Relaxed structures: Fm-3m Na2S(111) on Fm-3m Na2Se(111)

1 cell of Na2S(111) on 1 of Na2Se(111), with [01-1] along [10-1]; the film is strained by +4.0% and +4.0% in the plane and −2.2% along its normal. The learned potential PET-MAD placed the film on the substrate, for up to three pairs of terminations. DFT then relaxed up to 6 Å on each side of the interface, with the rest of the substrate held and the rest of the film rigid, and the same atoms of each slab alone.

The interface (20 Na, 5 S and 5 Se atoms), relaxed in r2SCAN+rVV10:
30
Lattice="4.7628 0 0 -2.3814 4.1247 0 0 0 50.4" pbc="T T F"
Na 2.386 1.377 7.435
Se 0.006 2.751 8.307
Na 0.01 0.006 9.329
Na -0.005 2.747 11.255
Se 0 0 12.23
Na 2.381 1.375 13.202
Na 0 0 15.147
Se 2.381 1.375 16.119
Na 0 2.75 17.091
Na 2.381 1.375 19.035
Se 0 2.75 20.008
Na 0.001 0 20.962
Na 0.004 2.731 22.906
Se 2.389 4.104 23.874
Na 2.39 1.353 24.841
Na 2.378 4.104 26.764
S 2.387 1.35 27.618
Na 0.002 2.724 28.48
Na 2.379 1.343 30.383
S 0.004 2.718 31.244
Na 2.382 4.09 32.115
Na 0 2.716 34.004
S 2.381 4.09 34.886
Na 2.382 1.341 35.77
Na 2.382 4.09 37.658
S 2.381 1.34 38.541
Na 0 2.712 39.42
Na 2.382 1.348 41.29
S 0.001 2.722 42.208
Na 2.382 4.095 42.965

The strained slab of Fm-3m Na2S(111) alone (10 Na and 5 S atoms), relaxed in r2SCAN+rVV10:
15
Lattice="4.7628 0 0 -2.3814 4.1247 0 0 0 30.24" pbc="T T F"
Na 2.385 4.091 7.049
S 2.387 1.341 7.806
Na 0.004 2.716 8.726
Na 2.382 1.34 10.591
S 0.001 2.715 11.475
Na 2.382 4.09 12.342
Na 0 2.716 14.23
S 2.381 4.09 15.113
Na 2.382 1.341 15.996
Na 2.382 4.09 17.884
S 2.381 1.34 18.767
Na 0 2.712 19.647
Na 2.382 1.348 21.516
S 0.001 2.722 22.434
Na 2.382 4.095 23.191
